Relaxed structures: amorphous As23Ge19Se58

A learned potential made each cell by melting and quenching, and DFT then relaxed it at 0 K.

A cell of the glass, with its volume free (As22Ge19Se57), relaxed in r2SCAN+rVV10:
98
Lattice="14.1348 0 0 0 14.1348 0 0 0 14.1348" pbc="T T T"
Se 8.593 0.018 0.222
Se 12.786 6.58 0.278
Se 2.233 12.661 0.395
Ge 13.616 4.375 0.577
Se 12.349 12.747 0.58
As 0.702 7.807 0.774
Se 11.921 2.83 1.123
Se 7.063 5.454 1.22
Ge 5.059 3.992 1.36
Se 3.621 9.26 1.575
Se 9.781 10.607 1.637
Se 5.582 1.765 1.946
Se 13.868 9.731 1.911
As 3.852 11.67 1.869
Se 1.239 4.423 2.154
Ge 9.014 12.791 2.154
As 7.619 9.872 2.476
Se 10.286 6.209 2.64
Ge 11.079 3.986 3.007
Ge 1.828 9.542 3.097
Se 4.295 5.212 3.237
Se 7.033 12.145 3.236
Se 10.736 14.103 3.176
As 3.65 1.479 3.396
Ge 8.298 5.126 3.363
Se 9.023 2.876 3.467
Se 2.471 11.661 3.892
Se 14.122 1.034 4.099
Ge 0.378 3.384 4.119
Se 8.86 8.856 4.32
Se 1.689 7.612 4.448
Se 11.741 12.516 4.578
As 13.416 7.908 4.727
As 4.103 3.429 4.911
Se 12.46 4.286 4.92
Se 4.987 8.643 4.916
As 4.732 13.924 5.014
Se 6.773 0.991 5.301
Se 7.392 5.484 5.495
Ge 7.07 7.857 5.476
Se 1.913 4.111 5.751
Se 13.483 10.034 5.895
Se 8.915 11.718 6.313
As 1.454 13.43 6.362
As 13.857 1.13 6.518
Ge 11.778 13.876 6.6
Se 3.346 0.742 6.802
Se 9.97 1.257 6.785
As 13.697 6.648 6.868
Ge 8.087 13.879 6.931
Se 4.377 5.978 7.306
Se 5.148 11.844 7.337
Se 11.397 7.021 7.451
Ge 4.494 8.506 7.468
As 0.633 8.833 7.568
Ge 7.183 10.854 7.713
Se 7.19 8.413 7.867
Se 1.542 12.165 8.417
Se 11.68 12.39 8.479
As 6.698 13.723 9.042
Se 5.535 2.858 9.087
Se 9.155 4.56 9.253
Ge 13.74 13.053 9.408
As 4.763 5.19 9.514
Se 13.63 9.299 9.619
Ge 12.086 7.479 9.651
Se 0.012 1.245 9.839
As 1.35 6.342 9.827
Se 7.682 11.677 9.894
Se 2.55 4.238 10.006
Ge 7.674 2.978 10.146
Se 8.49 0.807 10.358
Se 13.294 5.641 10.636
Se 10 8.229 10.581
Se 4.429 8.217 10.826
Ge 8.281 6.222 10.913
Se 4.24 12.089 11.326
Se 0.131 12.291 11.64
Ge 2.469 7.361 11.791
Se 11.408 1.096 11.854
Se 3 1.068 11.996
Se 10.464 11.527 11.962
As 13.781 0.708 12.203
Se 6.945 3.707 12.375
As 4.774 10.107 12.632
Se 0.485 3.455 12.708
Se 10.004 5.639 12.743
Se 1.075 8.995 12.858
As 7.071 10.575 12.878
As 12.573 11.043 12.995
As 3.986 4.119 13.246
Ge 10.08 8.257 13.215
As 4.145 13.471 13.262
Ge 10.601 13.53 13.279
Se 7.641 8.336 13.542
Se 2.981 6.183 13.841
As 2.313 2.368 13.915
As 8.708 4.043 13.976

A cell of the glass, with its volume free (As24Ge19Se59), relaxed in r2SCAN+rVV10:
102
Lattice="14.5383 0 0 0 14.5383 0 0 0 14.5383" pbc="T T T"
Se 3.729 2.309 0.252
Se 5.817 10.238 0.346
Se 3.027 12.706 0.422
As 5.603 3.772 0.453
As 9.241 3.352 0.727
Se 7.323 6.628 0.841
Se 1.34 9.367 0.781
Se 12.881 7.499 0.948
Se 7.221 2.049 1.064
Se 10.643 1.386 1.262
As 12.265 13.43 1.345
Se 0.588 0.985 1.38
As 10.818 6.598 1.638
As 9.699 8.857 1.659
As 11.995 9.701 1.695
Se 14.257 12.029 1.807
Ge 14.029 3.021 1.87
As 5.304 7.036 2.049
Se 5.926 13.361 2.178
Se 10.621 12.183 2.331
Se 4.875 4.717 2.548
Se 1.137 4.228 3.114
Se 12.303 2.919 3.537
As 1.396 0.945 3.695
Se 3.675 1.816 3.671
Se 2.188 13.169 3.821
Ge 4.348 14.094 3.816
Se 8.644 4.014 4.026
As 11.051 6.984 4.134
Se 11.617 9.311 4.11
Ge 7.306 13.167 4.103
Se 9.01 0.33 4.193
Se 6.318 7.509 4.213
As 7.299 1.997 4.306
Se 8.219 10.991 4.305
Ge 13.811 4.387 4.611
Se 13.379 6.688 4.611
As 4.371 8.332 5.352
Se 5.643 13.63 5.735
Se 2.998 6.352 5.771
As 8.168 5.325 5.965
As 12.606 11.813 6.057
Se 13.459 14.04 6.113
As 0.211 10.505 6.212
As 5.858 4.306 6.275
Ge 8.314 10.967 6.678
Se 14.442 3.538 6.757
Se 6.963 2.151 6.877
Se 10.855 2.188 7.046
As 5.83 8.244 7.432
Se 10.021 9.412 7.381
Ge 8.931 3.528 7.456
Se 11.301 5.992 7.465
Se 6.169 10.593 7.648
Se 8.65 13.116 7.564
Se 14.173 8.716 7.676
Se 1.686 11.744 7.706
Ge 12.358 3.888 7.824
Ge 0.393 13.697 7.941
Ge 3.402 6.175 8.109
Se 1.652 1.148 8.226
Ge 11.682 11.231 8.34
Se 5.403 4.924 8.535
Se 3.96 8.323 8.949
Se 4.544 13.564 9.014
Se 1.54 5.248 9.177
Ge 8.573 8.539 9.463
Ge 9.786 12.271 9.541
As 12.989 9.561 9.576
Se 8.616 4.172 9.711
Ge 10.614 5.506 9.72
Se 13.34 13.322 9.682
As 3.308 0.834 9.948
Se 12.46 4.018 10.204
Se 7.8 0.731 10.265
As 6.404 13.282 10.573
As 14.357 11.36 10.698
Se 8.64 10.642 10.788
As 9.988 14.445 10.793
Se 10.285 7.427 10.972
Se 3.712 11.036 11.446
Ge 2.196 5.504 11.453
Se 1.905 14.36 11.672
Se 1.499 7.721 11.94
Se 6.085 8.134 11.94
Se 4.424 5.066 12.13
Se 12.566 11.131 12.346
As 3.496 2.784 12.414
Se 1.208 3.595 12.442
Se 13.069 0.693 12.642
Se 5.609 14.291 12.611
Ge 3.6 13.053 12.715
Se 9.823 3.17 12.883
Se 9.598 13.516 12.975
Ge 4.45 9.483 13.088
Ge 11.934 13.227 13.426
Se 9.506 9.209 13.81
Ge 11.762 2.228 13.88
As 2.729 7.947 13.992
Ge 7.264 8.578 13.962
As 0.946 11.564 14.358
Se 13.077 4.115 14.526

A cell of the glass, with its volume free (As22Ge19Se57), relaxed in r2SCAN+rVV10:
98
Lattice="14.2794 0 0 0 14.2794 0 0 0 14.2794" pbc="T T T"
Ge 0.599 4.361 0.052
Se 10.09 4.146 0.194
Se 7.665 0.881 0.36
Se 13.312 9.53 0.525
Se 4.208 6.827 0.64
As 11.785 2.602 0.968
Ge 1.379 9.597 0.963
As 8.975 9.676 1.012
Ge 5.5 0.013 1.087
Se 1.837 2.651 1.098
Ge 8.794 13.206 1.115
Se 13.926 5.774 1.649
Se 11.079 13.023 1.63
Se 6.835 4.936 1.924
Se 6.923 8.831 1.904
Se 2.019 11.668 2.064
Ge 9.164 4.669 2.328
As 5.478 12.19 2.426
Se 4.46 1.371 2.773
As 12.636 4.145 2.799
Se 10.139 6.763 2.881
Se 1.796 8.171 2.862
As 7.665 12.838 3.272
As 7.277 2.276 3.523
Se 0.029 0.378 3.656
Se 9.684 2.899 3.823
Ge 2.412 10.191 3.889
Ge 10.905 12.237 3.92
As 5.811 5.532 4.049
As 4.142 13.577 4.028
Ge 14.211 2.743 4.108
Ge 11.954 8.71 4.109
Se 8.837 11.003 4.307
Se 2.06 3.709 4.541
Se 12.791 11.066 4.537
Se 4.603 10.304 4.88
As 7.698 0.312 5.026
Se 7.082 7.277 5.114
As 9.404 6.597 5.213
Se 6.331 3.537 5.337
Se 13.514 7.225 5.376
Se 10.8 14.066 5.444
Ge 13.099 0.313 5.711
Se 10.152 8.783 5.884
Se 1.197 10.544 5.889
Se 5.625 13.909 5.903
Se 13.06 2.65 6.215
As 2.092 14.019 6.7
As 2.405 7.107 6.923
Ge 3.314 10.567 6.925
As 1.826 3.668 6.96
Se 3.795 5.14 7.243
Se 14.147 13.451 7.5
Ge 13.203 7.505 7.682
Se 2.946 1.67 7.879
As 7.167 10.978 7.873
Se 3.389 12.585 8.205
Se 3.658 8.709 8.333
As 7.494 2.923 8.472
Se 7.403 5.366 8.472
Se 11.368 6.231 8.509
Se 13.146 9.751 8.476
Se 0.849 6.428 8.614
Se 7.534 8.825 8.873
Se 10.614 13.474 8.897
As 11.014 9.744 9.591
Se 9.413 2.799 9.916
As 5.945 10.337 9.891
Se 13.087 1.565 10.087
As 8.038 11.642 10.093
Se 5.74 2.756 10.168
Ge 9.294 0.47 10.381
Se 7.089 13.871 10.403
Ge 6.324 5.002 10.544
As 10.868 7.408 10.508
As 12.278 13.626 10.762
Se 4.508 6.519 10.921
Se 2.031 2.059 11.406
Se 12.978 7.183 11.673
Se 1.192 10.353 11.688
Se 11.559 10.727 11.718
Ge 14.173 1.386 12.151
Se 10.584 0.108 12.348
As 7.451 7.774 12.311
Ge 13.404 9.41 12.42
Se 7.646 5.385 12.497
Se 1.555 5.548 12.538
Ge 3.887 5.498 12.987
As 2.546 8.943 13.108
Se 12.968 3.381 13.211
Se 4.989 3.43 13.412
Se 4.52 10.308 13.374
Se 13.884 13.812 13.383
Ge 3.124 1.976 13.463
Se 9.448 8.053 13.604
Se 3.967 14.059 13.575
Se 8.085 11.492 13.919
Ge 5.823 8.407 14.134

A cell of the glass, with its volume free (As24Ge19Se59), relaxed in r2SCAN+rVV10:
102
Lattice="14.3968 0 0 0 14.3968 0 0 0 14.3968" pbc="T T T"
As 2.519 1.701 0.086
Se 10.865 10.94 0.31
As 12.23 4.592 0.596
Se 0.526 10.827 0.655
Se 0.902 6.588 0.799
Ge 4.765 6.452 0.921
Se 7.061 7.074 0.886
Ge 5.828 12.961 1.086
Se 12.613 14.242 1.192
Se 10.003 5.145 1.326
As 12.981 6.833 1.424
Se 4.578 4.211 1.761
Ge 11.494 12.376 2.074
Se 5.254 0.605 2.21
Se 3.941 8.265 2.229
Se 13.297 3.488 2.467
As 2.217 3.86 2.523
Ge 1.86 7.343 2.825
Se 9.276 9.164 2.768
Se 5.933 11.288 2.777
Se 9.42 13.169 2.864
As 0.975 0.436 3.025
Ge 12.143 1.452 2.96
Ge 0.295 10.985 2.999
Se 8.315 2.368 3.052
Ge 8.231 11.183 3.448
Se 1.955 12.616 3.663
As 7.003 0.498 3.848
Se 12.532 11.33 3.906
Se 6.989 6.091 4.044
Se 2.627 1.997 4.054
Se 0.637 8.909 4.136
Se 2.104 5.49 4.317
As 10.115 1.656 4.442
Ge 8.424 7.907 4.614
Se 13.652 0.715 4.69
Se 10.779 3.823 5.234
As 5.106 3.556 5.47
Se 8.223 11.386 5.788
Se 6.102 1.382 5.858
Se 10.293 7.127 5.86
As 6.93 5.153 6.274
As 7.334 9.232 6.373
Se 0.518 6.929 6.871
As 0.956 12.655 6.884
As 2.194 10.377 7.046
Se 2.707 14.27 7.044
Se 4.483 10.949 7.118
Se 5.276 6.69 7.208
As 11.635 2.994 7.327
Se 12.859 9.943 7.274
Se 10.975 13.112 7.411
As 9.517 8.721 7.503
Se 4.002 3.142 7.566
Se 9.496 2.19 8.118
As 1.134 5.015 8.153
Ge 4.267 12.987 8.297
Se 11.555 5.161 8.366
Ge 14.319 8.52 8.55
Se 6.47 13.882 8.532
Ge 4.631 5.078 8.813
Ge 12.469 11.792 8.757
Ge 10.375 0.253 9.093
Se 0.039 13.059 9.088
Se 8.739 7.195 9.244
Se 1.755 9.767 9.322
Se 8.474 10.908 9.355
Ge 13.572 5.302 9.606
Se 2.61 5.759 9.916
Se 2.062 1.496 10.079
Se 6.311 4.031 10.098
As 6.93 12.443 10.43
Se 13.383 7.516 10.464
Ge 7.775 8.928 10.531
Se 3.582 12.31 10.457
Se 5.396 8.964 10.573
Se 12.02 0.538 10.813
As 11.399 11.029 10.872
As 8.841 13.919 10.879
Se 13.416 3.874 11.488
Se 7.753 1.441 11.552
As 2.172 13.959 11.559
Se 9.642 4.941 11.75
Ge 1.067 2.745 11.849
As 7.261 5.521 11.807
Se 13.594 11.027 11.921
As 10.955 13.209 12.095
Se 8.713 8.871 12.691
As 4.72 9.018 12.862
Se 4.132 6.691 13.026
As 4.038 0.313 13.056
Se 2.754 3.733 13.193
Se 0.314 1.232 13.524
Se 6.842 3.904 13.603
Se 12.346 7.753 13.696
Ge 9.242 3.858 13.824
Ge 7.69 1.049 14.037
Ge 12.94 10.042 13.992
Se 7.654 12.902 14.007
Se 10.165 1.731 14.224
As 6.912 9.232 14.231
Se 3.752 12.667 14.326

A cell of the glass, with its volume free (As22Ge19Se57), relaxed in r2SCAN+rVV10:
98
Lattice="14.3589 0 0 0 14.3589 0 0 0 14.3589" pbc="T T T"
Ge 2.852 2.537 0.069
As 13.771 4.965 0.054
Se 12.15 14.275 0.146
Se 11.942 6.479 0.317
Se 4.06 0.492 0.411
Se 5.266 5.203 0.5
Ge 2.234 13.349 0.489
Se 3.234 11.193 0.75
Se 2.438 7.586 0.925
Ge 10.093 0.791 0.965
Se 10.452 3.154 1.108
As 12.834 3.023 1.429
Ge 3.334 5.621 1.875
Se 2.009 3.654 2.024
Ge 13.033 13.601 2.263
Se 0.981 14.206 2.308
Se 7.104 13.708 2.414
Se 12.271 11.366 2.578
Ge 11.823 6.231 2.655
As 1.635 8.862 2.85
Se 9.464 6.267 2.998
As 8.628 10.118 3.063
As 7.089 3.801 3.236
As 9.294 14.299 3.208
Se 5.013 2.579 3.359
Se 12.984 4.344 3.431
Ge 10.182 11.969 3.618
Se 6.462 6.077 3.849
Se 12.384 8.187 3.848
Se 3.743 9.672 3.895
Ge 10.006 8.293 4.112
Ge 5.917 0.479 4.159
Se 12.441 0.503 4.233
As 4.108 6.026 4.222
Se 1.078 7.076 4.272
Se 4.044 13.555 4.824
Se 7.1 10.497 4.85
Se 0.899 12.029 4.934
Ge 7.435 3.272 5.599
As 3.416 8.025 5.586
Ge 14.255 14.064 5.676
Se 1.351 1.592 5.757
As 3.656 4.202 5.926
Se 7.348 0.897 5.978
Se 10.449 11.957 6.027
Se 9.394 4.266 6.443
Se 9.508 8.067 6.417
As 3.487 0.828 6.532
Ge 8.788 10.316 6.52
Se 13.376 5.806 6.783
Se 5.53 8.215 6.943
Se 5.736 4.171 7.044
Ge 0.052 11.196 7.002
Se 12.876 9.423 7.067
Se 12.555 2.639 7.35
As 0.288 7.685 7.382
Se 9.978 0.87 7.709
Se 2.765 5.669 7.697
Se 13.544 13.283 7.817
Se 2.1 10.396 7.978
Se 5.1 12.548 8.359
As 2.894 13.562 8.409
As 8.449 3.859 8.655
As 4.201 7.344 8.742
Se 7.923 10.408 8.74
Ge 13.371 4.426 8.851
As 7.781 6.302 8.886
As 8.449 13.925 8.989
As 11.475 1.81 9.301
Se 1.07 2.995 9.439
As 10.068 10.463 9.835
Se 0.241 7.441 9.901
As 10.888 8.028 9.851
Se 7.025 1.23 10.043
Ge 1.235 9.56 10.04
Se 10.316 3.833 10.112
Se 5.753 6.097 10.135
Ge 5.484 13.828 10.314
Se 3.358 0.486 10.453
Se 13.883 11.204 10.486
Se 10.027 13.528 10.756
Se 9.031 6.836 10.882
Se 3.109 9.803 11.495
Ge 0.949 3.784 11.601
Se 6.333 12.327 12.007
Se 13.143 4.698 12.08
As 9.113 9.785 12.082
Se 11.338 8.653 12.217
Se 2.599 5.411 12.279
Ge 8.468 13.244 12.529
As 12.853 10.711 12.579
Se 0.969 12.912 12.88
As 4.341 3.946 13.056
Se 0.938 1.973 13.179
Ge 1.836 10.715 13.257
Se 8.429 0.973 13.624
Se 0.012 9.211 13.685
Se 9.553 11.526 13.743

A cell of the glass, with its volume free (As24Ge19Se59), relaxed in r2SCAN+rVV10:
102
Lattice="14.4942 0 0 0 14.4942 0 0 0 14.4942" pbc="T T T"
Se 1.674 6.262 0.218
Se 12.311 13.3 0.341
Ge 8.373 0.19 0.419
Se 5.739 9.868 0.452
As 3.37 9.76 0.621
Ge 5.85 12.215 0.59
Se 3.005 1.416 0.788
Se 8.215 12.385 0.974
Se 10.28 1.55 1.198
Se 6.53 1.417 1.267
Se 5.386 6.254 1.345
Ge 3.28 7.446 1.527
Se 12.532 4.295 1.626
As 10.333 5.254 1.796
Se 0.797 12.116 2.009
Se 4.546 13.09 2.388
As 11.678 14.339 2.427
Ge 2.96 11.289 2.556
As 9.028 3.29 2.745
Se 13.661 1.104 3.057
Se 1.938 7.452 3.473
Se 12.468 7.48 3.453
Ge 12.596 3.151 3.683
Ge 5.879 6.409 3.659
Se 9.27 9.148 3.926
Se 12.415 11.371 4.131
Se 8.04 5.598 4.214
Se 5.61 8.73 4.178
Se 9.004 13.586 4.279
Se 10.424 2.913 4.643
As 7.169 12.041 4.597
Se 4.309 5.056 4.734
Ge 11.472 9.258 4.766
Ge 3.354 8.679 4.931
Se 2.696 10.943 4.922
Se 5.56 1.594 5.321
Se 14.037 4.178 5.274
Ge 12.972 6.295 5.466
Ge 10.835 12.629 5.452
As 8.135 10.116 5.831
As 14.247 13.459 5.998
As 4.524 14.099 6.352
Se 12.035 14.322 6.558
Ge 8.018 4.812 6.653
Se 14.314 7.842 6.673
Se 6.325 12.565 6.76
Ge 4.564 5.987 6.898
Se 11.08 6.318 6.969
As 5.972 3.086 7.119
Ge 12.047 8.517 7.103
Se 9.843 11.227 7.072
Se 0.978 0.649 7.209
Se 3.125 7.878 7.166
As 8.447 0.795 7.506
Se 6.718 6.678 7.541
Se 0.127 11.713 7.613
Se 3.929 3.994 8.04
Se 11.439 2.882 8.373
Ge 1.986 13.198 8.35
Se 4.599 0.149 8.67
Se 0.074 4.976 8.828
As 6.631 1.549 8.888
Se 12.188 9.602 9.21
Se 9.365 14.219 9.399
As 13.647 2.833 9.497
Se 8.21 9.82 9.497
As 5.022 10.147 9.832
As 4.523 7.688 10.128
Ge 10.283 1.767 10.168
Ge 10.241 9.198 10.527
Se 8.592 3.451 10.634
Se 0.812 8.095 10.724
As 14.443 11.806 10.922
Ge 0.804 5.761 10.951
Se 10.024 6.876 10.98
Se 12.614 13.427 10.993
Se 1.569 13.596 10.993
As 12.314 4.055 11.174
Se 3.081 5.082 11.376
Se 3.26 10.651 11.402
As 6.857 9.785 11.503
As 14.075 0.627 11.801
Se 6.226 7.462 11.837
As 2.934 8.297 11.919
Se 5.268 2.344 12.136
Se 10.771 10.828 12.173
Se 11.669 1.993 12.26
Se 8.456 0.238 12.555
As 7.685 2.538 12.67
Se 14.017 4.823 12.731
Se 5.098 13.232 13.085
Se 0.134 10.991 13.221
Ge 10.288 6.954 13.313
Se 1.715 2.72 13.783
As 3.188 4.645 13.757
Ge 4.955 0.926 14.008
Se 9.759 4.763 13.991
Se 12.373 7.888 13.953
As 1.385 12.775 14.248
As 14.223 0.15 14.304
As 10.976 9.828 14.373
Se 8.936 8.511 14.477
